Relaxed surfaces of Sr2NaNi4Al2Si2 (P4/mmm)

Miller indices refer to the conventional cell with roughly a = 4.0 Å, c = 13.5 Å. A slab's termination, or an adsorbate's site, needn't be the most stable one. Unless it was free, the lattice is the bulk crystal's, which may come from another functional.

A (001) slab (2 Al, 1 Na, 4 Ni, 2 Si and 2 Sr atoms), relaxed in r2SCAN with the first 5 atoms held:
11
Lattice="4.0168 0 0 0 4.0168 0 0 0 26.2654" pbc="T T F"
Al 0 0 11.69
Al 2.008 2.008 11.69
Ni 2.008 0 13.134
Ni 0 2.008 13.134
Si 0 0 14.315
Sr 2.008 2.008 7.756
Si 0 0 9.059
Ni 2.008 0 10.252
Ni 0 2.008 10.252
Sr 2.008 2.008 15.7
Na 0 0 18.688

A (101) slab (6 Al, 3 Na, 12 Ni, 6 Si and 6 Sr atoms), relaxed in r2SCAN with the first 14 atoms held:
33
Lattice="4.0168 0 0 0 14.3253 0 0 0 26.8942" pbc="T T F"
Ni 2.008 13.459 11.152
Si 0 0.267 11.483
Sr 2.008 7.68 11.556
Ni 0 10.124 12.27
Na 0 4.347 12.675
Al 2.008 11.51 12.675
Ni 0 12.896 13.079
Sr 2.008 1.014 13.793
Si 0 8.426 13.866
Ni 2.008 9.56 14.197
Al 0 10.946 14.602
Ni 2.008 12.332 15.007
Si 0 13.466 15.338
Sr 2.008 6.553 15.411
Sr 2.008 9.501 7.5
Ni 0 11.395 8.622
Na 0 5.729 8.72
Al 2.008 12.709 8.724
Ni 0 13.836 9.36
Sr 2.008 1.843 9.574
Si 0 9.545 9.955
Ni 2.008 10.724 10.329
Al 0 12.041 10.853
Ni 0 8.961 16.081
Al 2.008 10.375 16.479
Ni 0 11.767 16.9
Si 0 7.335 17.759
Ni 2.008 8.422 17.833
Sr 2.008 14.11 17.76
Na 0 4.23 17.916
Al 0 9.745 18.494
Ni 2.008 11.22 18.682
Si 0 12.132 19.223

A (103) slab (8 Al, 4 Na, 16 Ni, 8 Si and 8 Sr atoms), relaxed in r2SCAN with the first 24 atoms held:
44
Lattice="4.0168 0 0 0 18.2837 0 0 0 30.7245" pbc="T T F"
Al 0 10.341 12.231
Ni 0 7.932 12.79
Ni 2.008 11.427 13.183
Sr 2.008 14.666 13.351
Si 0 5.72 13.522
Al 2.008 9.018 13.742
Na 0 18.16 13.742
Si 0 12.316 13.962
Sr 2.008 3.369 14.133
Ni 2.008 6.608 14.301
Ni 0 10.104 14.694
Al 0 7.694 15.252
Ni 0 5.284 15.811
Ni 2.008 8.78 16.204
Sr 2.008 12.019 16.372
Si 0 3.072 16.543
Al 2.008 6.37 16.763
Na 0 15.512 16.763
Si 0 9.668 16.983
Sr 2.008 0.722 17.154
Ni 2.008 3.961 17.322
Ni 0 7.456 17.714
Al 0 5.047 18.273
Ni 0 2.637 18.832
Na 0 5.885 7.818
Sr 2.008 9.54 8.166
Ni 0 10.732 9.978
Si 0 8.48 10.412
Na 0 2.595 10.581
Al 2.008 11.855 10.693
Sr 2.008 6.121 11.117
Ni 2.008 9.337 11.262
Ni 0 12.621 11.75
Ni 2.008 6.113 19.243
Sr 2.008 9.31 19.373
Si 0 0.437 19.616
Al 2.008 3.718 19.751
Si 0 7.023 20.047
Ni 2.008 1.368 20.144
Ni 0 4.792 20.702
Al 0 2.283 21.318
Ni 2.008 3.522 22.105
Sr 2.008 6.486 22.457
Si 0 4.142 22.973

A (211) slab (12 Al, 6 Na, 24 Ni, 12 Si and 12 Sr atoms), relaxed in r2SCAN with the first 25 atoms held:
66
Lattice="8.9819 0 0 -3.5928 13.8675 0 0 0 25.9344" pbc="T T F"
Si 3.593 3.534 11.109
Sr -2.695 10.725 11.076
Ni 8.084 2.363 11.262
Al 3.593 0.931 11.45
Ni 4.491 13.367 11.637
Sr 6.287 5.004 11.823
Si 0 12.195 11.79
Ni 1.796 2.479 12.153
Al 6.287 1.047 12.34
Na 0 7.981 12.34
Ni -1.796 13.483 12.527
Si 0 3.767 12.891
Sr 2.695 10.958 12.857
Ni 4.491 2.595 13.044
Al 0 1.164 13.231
Ni 0.898 13.599 13.418
Sr 2.695 5.236 13.605
Si 5.389 12.428 13.571
Ni 7.186 2.712 13.934
Al 2.695 1.28 14.121
Na 5.389 8.214 14.121
Ni 3.593 13.716 14.308
Sr -0.898 11.191 14.638
Si 5.389 3.999 14.672
Ni 0.898 2.828 14.825
Ni 6.482 1.645 7.838
Sr 4.389 3.708 7.861
Al 1.747 0.569 7.95
Si -1.906 11.951 8.154
Ni 2.893 13.085 8.243
Al 4.499 0.514 8.73
Ni -0.001 1.966 8.742
Na -1.838 7.461 8.719
Sr 0.901 10.868 8.841
Ni 5.389 13.03 9.095
Si 7.152 3.266 9.229
Ni 2.694 2.061 9.548
Al 7.205 0.716 9.796
Sr 0.895 4.616 9.923
Ni -0.933 13.128 9.927
Si 3.616 11.911 9.99
Ni 5.36 2.256 10.389
Na 3.546 7.794 10.369
Al 0.893 0.813 10.614
Ni 1.773 13.222 10.754
Al 5.38 1.388 14.979
Ni -2.638 13.802 15.177
Si 1.777 12.634 15.376
Sr -0.891 5.43 15.498
Al 8.105 1.476 15.788
Ni 3.587 2.946 15.75
Ni 3.59 0.105 16.141
Na 1.806 8.465 16.146
Ni 6.33 3.05 16.519
Sr 4.492 11.527 16.499
Si 1.754 4.149 16.552
Ni 6.3 0.194 16.897
Al 1.79 1.635 16.924
Si -1.848 12.983 17.223
Ni -0.1 3.073 17.329
Sr 4.519 5.289 17.457
Al 4.622 1.769 17.579
Ni 8.871 0.355 17.697
Na -1.799 8.903 17.748
Si 7.203 1.819 18.239
Sr 0.897 12.316 18.437

A (201) slab (12 Al, 6 Na, 24 Ni, 12 Si and 12 Sr atoms), relaxed in r2SCAN with the first 24 atoms held:
66
Lattice="4.0168 0 0 0 27.7931 0 0 0 26.907" pbc="T T F"
Na 0 19.829 11.258
Sr 2.008 8.787 11.675
Si 0 24.034 11.872
Ni 0 11.307 12.043
Ni 2.008 25.203 12.043
Al 2.008 12.735 12.251
Al 0 26.632 12.251
Ni 2.008 0.268 12.46
Ni 0 14.164 12.46
Si 0 1.437 12.631
Sr 2.008 16.684 12.828
Na 0 5.642 13.245
Sr 2.008 22.394 13.662
Si 0 9.848 13.859
Ni 2.008 11.016 14.03
Ni 0 24.913 14.03
Al 0 12.445 14.239
Al 2.008 26.342 14.239
Ni 2.008 13.874 14.447
Ni 0 27.771 14.447
Si 0 15.043 14.618
Sr 2.008 2.497 14.815
Na 0 19.248 15.232
Sr 2.008 8.207 15.649
Sr 2.008 10.031 7.403
Si 0 24.806 7.835
Al 2.008 13.373 8.171
Ni 2.008 25.782 8.248
Al 0 27.263 8.23
Ni 0 12.063 8.25
Sr 2.008 16.849 8.498
Si 0 1.946 8.59
Ni 0 14.588 8.635
Ni 2.008 0.879 8.692
Na 0 6.354 9.026
Sr 2.008 23.056 9.541
Si 0 10.429 9.83
Ni 2.008 11.633 10.04
Ni 0 25.485 10.088
Al 2.008 26.932 10.312
Al 0 13.024 10.372
Ni 0 0.593 10.51
Ni 2.008 14.45 10.467
Si 0 15.667 10.621
Sr 2.008 3.103 10.745
Si 0 23.397 15.879
Ni 0 10.713 15.975
Ni 2.008 24.617 16.024
Al 0 26.046 16.118
Al 2.008 12.158 16.182
Ni 0 13.599 16.414
Ni 2.008 27.432 16.457
Si 0 0.846 16.658
Sr 2.008 16.036 16.858
Na 0 5.078 17.468
Ni 2.008 10.415 17.792
Si 0 9.337 17.87
Ni 0 24.478 17.857
Sr 2.008 22.179 17.992
Ni 0 27.002 18.24
Al 0 11.83 18.262
Ni 2.008 13.309 18.251
Al 2.008 25.689 18.324
Si 0 14.327 18.638
Sr 2.008 1.254 19.076
Na 0 17.123 19.925

A (102) slab (6 Al, 3 Na, 12 Ni, 6 Si and 6 Sr atoms), relaxed in r2SCAN with the first 16 atoms held:
33
Lattice="4.0168 0 0 0 15.9254 0 0 0 27.4078" pbc="T T F"
Na 0 1.884 11.447
Al 0 9.847 11.447
Sr 2.008 14.305 11.726
Ni 2.008 11.093 12.175
Ni 0 7.587 12.453
Si 0 12.113 12.771
Al 2.008 8.833 13.181
Si 0 5.553 13.591
Ni 0 10.08 13.91
Ni 2.008 6.573 14.187
Sr 2.008 3.362 14.637
Al 0 7.82 14.915
Na 0 15.783 14.915
Sr 2.008 12.279 15.194
Ni 2.008 9.067 15.644
Ni 0 5.56 15.921
Sr 2.008 8.35 7.58
Na 0 4.79 7.879
Ni 0 9.818 9.162
Al 2.008 11.061 9.646
Si 0 7.68 10.01
Ni 0 11.996 10.542
Ni 2.008 8.687 10.671
Sr 2.008 5.507 11.153
Si 0 10.109 16.285
Al 2.008 6.811 16.611
Si 0 3.552 17.111
Ni 0 8.049 17.345
Ni 2.008 4.573 17.444
Al 0 5.7 18.42
Sr 2.008 10.052 18.742
Ni 2.008 7.073 18.958
Si 0 7.839 19.697

A (203) slab (12 Al, 6 Na, 24 Ni, 12 Si and 12 Sr atoms), relaxed in r2SCAN with the first 30 atoms held:
66
Lattice="4.0168 0 0 0 30.0256 0 0 0 29.0924" pbc="T T F"
Na 0 3.073 12.061
Si 0 13.387 12.195
Ni 0 8.854 12.401
Ni 2.008 23.867 12.401
Sr 2.008 29.65 12.742
Al 2.008 10.176 12.981
Al 0 25.189 12.981
Sr 2.008 20.729 13.219
Ni 0 11.499 13.56
Ni 2.008 26.512 13.56
Si 0 6.966 13.766
Na 0 17.28 13.9
Si 0 27.594 14.034
Ni 2.008 8.048 14.241
Ni 0 23.061 14.241
Sr 2.008 13.831 14.582
Al 0 9.37 14.82
Al 2.008 24.383 14.82
Sr 2.008 4.91 15.058
Ni 2.008 10.693 15.4
Ni 0 25.706 15.4
Si 0 21.173 15.606
Na 0 1.461 15.74
Si 0 11.775 15.874
Ni 0 7.242 16.08
Ni 2.008 22.255 16.08
Sr 2.008 28.038 16.421
Al 2.008 8.564 16.66
Al 0 23.577 16.66
Sr 2.008 19.116 16.898
Sr 2.008 9.013 7.556
Ni 0 10.66 8.93
Al 2.008 11.945 9.206
Sr 2.008 23.054 9.408
Si 0 8.633 9.99
Ni 0 12.948 9.998
Na 0 19.176 10.158
Ni 2.008 9.762 10.528
Sr 2.008 15.221 10.528
Ni 0 24.799 10.732
Al 2.008 26.098 11.068
Al 0 10.949 11.241
Sr 2.008 6.638 11.314
Ni 2.008 12.302 11.708
Ni 0 27.184 11.823
Si 0 22.793 11.85
Ni 0 9.9 17.217
Ni 2.008 24.924 17.24
Si 0 5.389 17.507
Ni 2.008 6.441 17.72
Si 0 25.975 17.744
Ni 0 21.423 17.872
Sr 2.008 12.112 18.359
Al 2.008 22.775 18.448
Al 0 7.686 18.555
Ni 2.008 9.132 18.94
Na 0 16.501 19.056
Ni 0 24.085 19.052
Na 0 0.178 19.222
Si 0 19.586 19.318
Ni 2.008 20.653 19.534
Si 0 9.974 19.565
Sr 2.008 26.282 20.208
Al 0 21.875 20.364
Ni 2.008 23.308 20.75
Si 0 24.143 21.406

A (203) slab (18 Al, 9 Na, 36 Ni, 18 Si and 18 Sr atoms), relaxed in r2SCAN with the first 32 atoms held:
99
Lattice="4.0168 0 0 0 30.0256 0 0 0 34.6111" pbc="T T F"
Al 0 9.37 14.82
Al 2.008 24.383 14.82
Sr 2.008 4.91 15.058
Ni 2.008 10.693 15.4
Ni 0 25.706 15.4
Si 0 21.173 15.606
Na 0 1.461 15.74
Si 0 11.775 15.874
Ni 0 7.242 16.08
Ni 2.008 22.255 16.08
Sr 2.008 28.038 16.421
Al 2.008 8.564 16.66
Al 0 23.577 16.66
Sr 2.008 19.116 16.898
Ni 0 9.887 17.239
Ni 2.008 24.9 17.239
Si 0 5.354 17.446
Na 0 15.668 17.579
Si 0 25.982 17.713
Ni 2.008 6.436 17.92
Ni 0 21.448 17.92
Sr 2.008 12.219 18.261
Al 0 7.758 18.499
Al 2.008 22.771 18.499
Sr 2.008 3.298 18.737
Ni 2.008 9.081 19.079
Ni 0 24.094 19.079
Si 0 19.56 19.285
Na 0 29.874 19.419
Si 0 10.163 19.553
Ni 0 5.63 19.759
Ni 2.008 20.642 19.759
Sr 2.008 9.044 7.584
Ni 0 10.689 8.972
Al 2.008 11.963 9.266
Sr 2.008 23.075 9.414
Si 0 8.664 10.007
Ni 0 12.986 10.036
Na 0 19.226 10.102
Sr 2.008 15.233 10.416
Ni 2.008 9.786 10.578
Ni 0 24.802 10.783
Al 2.008 26.082 11.059
Sr 2.008 6.639 11.314
Al 0 11 11.284
Ni 2.008 12.358 11.766
Si 0 22.797 11.847
Ni 0 27.118 11.834
Na 0 3.006 12.152
Si 0 13.517 12.218
Sr 2.008 29.375 12.289
Ni 0 8.859 12.387
Ni 2.008 23.912 12.391
Al 2.008 10.199 13.016
Al 0 25.15 13.087
Sr 2.008 20.762 13.178
Na 0 17.136 13.493
Ni 0 11.576 13.59
Ni 2.008 26.505 13.557
Si 0 6.968 13.757
Si 0 27.643 14.027
Ni 2.008 8.058 14.219
Ni 0 23.036 14.216
Sr 2.008 13.87 14.613
Sr 2.008 26.448 20.165
Al 2.008 6.96 20.342
Al 0 21.977 20.322
Sr 2.008 17.487 20.623
Ni 0 8.28 20.948
Ni 2.008 23.304 20.938
Si 0 3.705 21.07
Si 0 24.372 21.411
Ni 2.008 4.775 21.543
Ni 0 19.824 21.554
Sr 2.008 10.619 21.984
Al 0 6.118 22.15
Al 2.008 21.163 22.129
Sr 2.008 1.61 22.384
Ni 0 22.478 22.724
Ni 2.008 7.454 22.777
Na 0 14.908 22.831
Si 0 17.988 23.013
Ni 2.008 19.053 23.229
Ni 0 3.939 23.343
Si 0 8.505 23.282
Al 2.008 5.272 23.927
Sr 2.008 24.695 23.901
Al 0 20.274 24.054
Ni 2.008 21.709 24.426
Na 0 28.978 24.429
Ni 0 6.573 24.552
Si 0 2.068 24.763
Ni 2.008 3.138 24.996
Na 0 12.214 25.126
Si 0 22.545 25.076
Al 0 4.329 25.844
Sr 2.008 8.711 25.785
Ni 2.008 5.739 26.242
Si 0 6.567 26.912

A (201) slab (12 Al, 6 Na, 24 Ni, 12 Si and 12 Sr atoms), relaxed in r2SCAN with the first 29 atoms held:
66
Lattice="4.0168 0 0 0 27.7931 0 0 0 28.2801" pbc="T T F"
Si 0 24.034 11.872
Ni 0 11.307 12.043
Ni 2.008 25.203 12.043
Al 2.008 12.735 12.251
Al 0 26.632 12.251
Ni 2.008 0.268 12.46
Ni 0 14.164 12.46
Si 0 1.437 12.631
Sr 2.008 16.684 12.828
Na 0 5.642 13.245
Sr 2.008 22.394 13.662
Si 0 9.848 13.859
Ni 2.008 11.016 14.03
Ni 0 24.913 14.03
Al 0 12.445 14.239
Al 2.008 26.342 14.239
Ni 2.008 13.874 14.447
Ni 0 27.771 14.447
Si 0 15.043 14.618
Sr 2.008 2.497 14.815
Na 0 19.248 15.232
Sr 2.008 8.207 15.649
Si 0 23.454 15.847
Ni 0 10.726 16.017
Ni 2.008 24.623 16.017
Al 2.008 12.155 16.226
Al 0 26.051 16.226
Ni 0 13.584 16.435
Ni 2.008 27.48 16.435
Sr 2.008 10.048 7.388
Ni 0 12.083 8.241
Al 2.008 13.389 8.158
Sr 2.008 16.848 8.483
Ni 0 14.596 8.632
Na 0 6.475 9.118
Sr 2.008 23.481 9.477
Si 0 10.438 9.811
Ni 2.008 11.656 10.021
Ni 0 25.613 10.205
Al 2.008 26.95 10.151
Al 0 13.029 10.372
Sr 2.008 2.742 10.521
Ni 2.008 14.451 10.464
Ni 0 0.413 10.592
Si 0 15.676 10.618
Na 0 19.853 10.904
Sr 2.008 8.83 11.62
Si 0 0.859 16.634
Sr 2.008 16.038 16.987
Sr 2.008 21.81 17.662
Ni 2.008 10.387 17.811
Si 0 9.296 17.865
Ni 0 24.291 17.971
Al 2.008 25.743 18.166
Al 0 11.786 18.294
Ni 2.008 13.281 18.294
Na 0 6.234 18.384
Ni 0 27.175 18.397
Si 0 14.25 18.69
Sr 2.008 1.826 18.934
Ni 2.008 23.998 19.786
Si 0 22.913 19.863
Na 0 19.822 20.227
Ni 2.008 26.88 20.235
Al 0 25.4 20.256
Si 0 0.076 20.644

A (302) slab (16 Al, 8 Na, 32 Ni, 16 Si and 16 Sr atoms), relaxed in r2SCAN with the first 40 atoms held:
88
Lattice="4.0168 0 0 0 42.0269 0 0 0 27.8357" pbc="T T F"
Sr 2.008 8.429 11.643
Na 0 19.478 11.748
Al 0 40.491 11.748
Sr 2.008 30.527 11.854
Ni 2.008 41.909 12.024
Ni 0 10.928 12.129
Si 0 1.041 12.25
Al 2.008 12.345 12.405
Si 0 23.649 12.561
Ni 0 13.763 12.681
Ni 2.008 24.809 12.787
Sr 2.008 36.191 12.957
Na 0 5.213 13.063
Al 0 26.226 13.063
Sr 2.008 16.262 13.168
Ni 2.008 27.644 13.339
Ni 0 38.69 13.444
Si 0 28.803 13.564
Al 2.008 40.107 13.72
Si 0 9.385 13.875
Ni 0 41.525 13.996
Ni 2.008 10.544 14.101
Sr 2.008 21.926 14.271
Al 0 11.961 14.377
Na 0 32.975 14.377
Sr 2.008 1.997 14.482
Ni 2.008 13.379 14.653
Ni 0 24.425 14.758
Si 0 14.538 14.879
Al 2.008 25.842 15.034
Si 0 37.147 15.189
Ni 0 27.26 15.31
Ni 2.008 38.306 15.415
Sr 2.008 7.661 15.586
Na 0 18.71 15.691
Al 0 39.723 15.691
Sr 2.008 29.759 15.797
Ni 2.008 41.141 15.967
Ni 0 10.16 16.072
Si 0 0.273 16.193
Sr 2.008 9.863 7.442
Ni 0 11.857 8.384
Al 2.008 13.169 8.362
Sr 2.008 37.63 8.725
Sr 2.008 16.626 8.841
Ni 0 14.363 8.881
Na 0 6.246 9.005
Ni 0 39.621 9.633
Al 2.008 40.957 9.653
Si 0 10.137 9.882
Ni 2.008 11.352 10.145
Ni 0 0.136 10.17
Sr 2.008 2.467 10.221
Sr 2.008 23.218 10.155
Na 0 34.101 10.297
Al 0 12.718 10.543
Ni 2.008 14.139 10.707
Si 0 15.355 10.912
Ni 0 25.308 10.973
Al 2.008 26.659 11.005
Si 0 37.915 11.17
Ni 2.008 39.117 11.442
Ni 0 27.911 11.495
Al 2.008 11.57 16.308
Ni 2.008 24.017 16.526
Ni 0 12.976 16.595
Si 0 22.952 16.572
Al 0 25.443 17.082
Ni 2.008 26.965 17.107
Sr 2.008 35.376 17.069
Sr 2.008 15.333 17.253
Ni 0 37.899 17.349
Si 0 27.945 17.54
Al 2.008 39.344 17.613
Si 0 8.646 17.849
Ni 2.008 9.738 17.836
Ni 0 40.784 17.901
Na 0 5.595 18.278
Al 0 11.107 18.386
Ni 2.008 12.582 18.443
Sr 2.008 1.198 18.521
Si 0 13.542 18.892
Na 0 30.731 18.9
Si 0 36.513 19.245
Ni 2.008 37.563 19.169
Al 0 38.964 19.683
Ni 2.008 40.45 19.706
Si 0 41.415 20.162

A (302) slab (16 Al, 8 Na, 32 Ni, 16 Si and 16 Sr atoms), relaxed in r2SCAN with the first 40 atoms held:
88
Lattice="4.0168 0 0 0 42.0269 0 0 0 27.8357" pbc="T T F"
Sr 2.008 8.429 11.643
Na 0 19.478 11.748
Al 0 40.491 11.748
Sr 2.008 30.527 11.854
Ni 2.008 41.909 12.024
Ni 0 10.928 12.129
Si 0 1.041 12.25
Al 2.008 12.345 12.405
Si 0 23.649 12.561
Ni 0 13.763 12.681
Ni 2.008 24.809 12.787
Sr 2.008 36.191 12.957
Na 0 5.213 13.063
Al 0 26.226 13.063
Sr 2.008 16.262 13.168
Ni 2.008 27.644 13.339
Ni 0 38.69 13.444
Si 0 28.803 13.564
Al 2.008 40.107 13.72
Si 0 9.385 13.875
Ni 0 41.525 13.996
Ni 2.008 10.544 14.101
Sr 2.008 21.926 14.271
Al 0 11.961 14.377
Na 0 32.975 14.377
Sr 2.008 1.997 14.482
Ni 2.008 13.379 14.653
Ni 0 24.425 14.758
Si 0 14.538 14.879
Al 2.008 25.842 15.034
Si 0 37.147 15.189
Ni 0 27.26 15.31
Ni 2.008 38.306 15.415
Sr 2.008 7.661 15.586
Na 0 18.71 15.691
Al 0 39.723 15.691
Sr 2.008 29.759 15.797
Ni 2.008 41.141 15.967
Ni 0 10.16 16.072
Si 0 0.273 16.193
Sr 2.008 9.845 7.449
Na 0 20.18 8.06
Ni 0 11.842 8.384
Al 2.008 13.152 8.36
Sr 2.008 37.635 8.72
Sr 2.008 16.618 8.805
Ni 0 14.34 8.881
Na 0 6.229 9.01
Ni 0 39.621 9.633
Al 2.008 40.957 9.655
Si 0 10.13 9.885
Ni 2.008 11.344 10.149
Sr 2.008 23.222 10.119
Ni 0 0.137 10.171
Sr 2.008 2.467 10.221
Na 0 34.104 10.308
Al 0 12.71 10.545
Ni 2.008 14.133 10.703
Si 0 15.347 10.905
Ni 0 25.315 10.98
Al 2.008 26.664 11.004
Si 0 37.914 11.167
Ni 2.008 39.117 11.443
Ni 0 27.914 11.496
Al 2.008 11.572 16.307
Ni 2.008 24.002 16.515
Ni 0 12.98 16.596
Si 0 22.946 16.561
Al 0 25.43 17.076
Ni 2.008 26.971 17.097
Sr 2.008 35.434 17.064
Sr 2.008 15.335 17.256
Ni 0 37.915 17.35
Si 0 27.909 17.544
Al 2.008 39.353 17.615
Si 0 8.647 17.848
Ni 2.008 9.739 17.836
Ni 0 40.788 17.902
Na 0 5.591 18.277
Al 0 11.107 18.388
Ni 2.008 12.581 18.443
Sr 2.008 1.206 18.52
Si 0 13.539 18.895
Si 0 36.527 19.248
Ni 2.008 37.58 19.177
Al 0 38.975 19.689
Ni 2.008 40.462 19.709
Si 0 41.424 20.162
